Relaxed structures: Fm-3m TiN(100) on I4/mmm Ba2SnO4(001)

2 cells of TiN(100) on 1 of Ba2SnO4(001), with [010] along [010]; the film is strained by −2.1% and −2.1% in the plane and +0.9% along its normal. The learned potential PET-MAD placed the film on the substrate, for up to three pairs of terminations. DFT then relaxed up to 6 Å on each side of the interface, with the rest of the substrate held and the rest of the film rigid, and the same atoms of each slab alone.

The interface (6 Ba, 12 N, 12 O, 3 Sn and 12 Ti atoms), relaxed in r2SCAN+rVV10:
45
Lattice="4.1438 0 0 0 4.1438 0 0 0 44.8" pbc="T T F"
O 4.139 0.004 7.137
Ba 2.072 2.072 7.234
O 2.069 0.001 9.178
Sn 4.14 0.001 9.176
O 4.142 2.074 9.179
Ba 2.067 2.071 11.121
O 4.143 0.005 11.245
O 2.072 2.072 13.742
Ba 0 0 13.866
O 2.072 0 15.812
O 0 2.072 15.812
Sn 2.072 2.072 15.812
Ba 0 0 17.759
O 2.072 2.072 17.883
O 0.001 0.001 20.353
Ba 2.073 2.072 20.5
Sn 0.001 0.001 22.444
O 2.073 0.001 22.578
O 0.001 2.072 22.578
Ba 2.074 2.073 24.457
O 0 0 24.962
Ti 0 0 26.825
N 2.072 0 27.203
N 0 2.072 27.203
Ti 2.072 2.072 27.476
N 0 0 29.353
Ti 2.072 0 29.434
Ti 0 2.072 29.434
N 2.072 2.072 29.402
Ti 0 0 31.521
Ti 2.072 2.072 31.492
N 2.072 0 31.571
N 0 2.072 31.571
N 0.001 0 33.664
Ti 2.072 0.001 33.697
Ti 0 2.073 33.697
N 2.073 2.072 33.664
Ti 2.069 2.07 35.787
N 4.143 2.07 35.809
N 2.071 4.142 35.809
Ti 4.141 4.142 35.787
Ti 4.143 2.07 37.81
Ti 2.071 4.142 37.81
N 0 0 38.018
N 2.072 2.072 38.018

The strained slab of Fm-3m TiN(100) alone (12 N and 12 Ti atoms), relaxed in r2SCAN+rVV10:
24
Lattice="4.1438 0 0 0 4.1438 0 0 0 24" pbc="T T F"
N 2.079 0.007 6.616
N 0.007 2.079 6.616
Ti 0.007 0.007 6.794
Ti 2.079 2.079 6.794
N 0.007 0.008 8.776
N 2.079 2.079 8.776
Ti 2.079 0.008 8.854
Ti 0.007 2.079 8.854
Ti 0.007 0.008 10.901
Ti 2.079 2.08 10.901
N 2.079 0.008 10.973
N 0.007 2.08 10.973
N 0.008 0.008 13.051
Ti 2.079 0.009 13.085
Ti 0.007 2.08 13.085
N 2.079 2.079 13.051
Ti 0.004 0.006 15.174
N 2.078 0.006 15.197
N 0.006 2.078 15.197
Ti 2.076 2.078 15.174
Ti 2.078 0.006 17.198
Ti 0.006 2.078 17.198
N 0.007 0.008 17.406
N 2.079 2.08 17.406
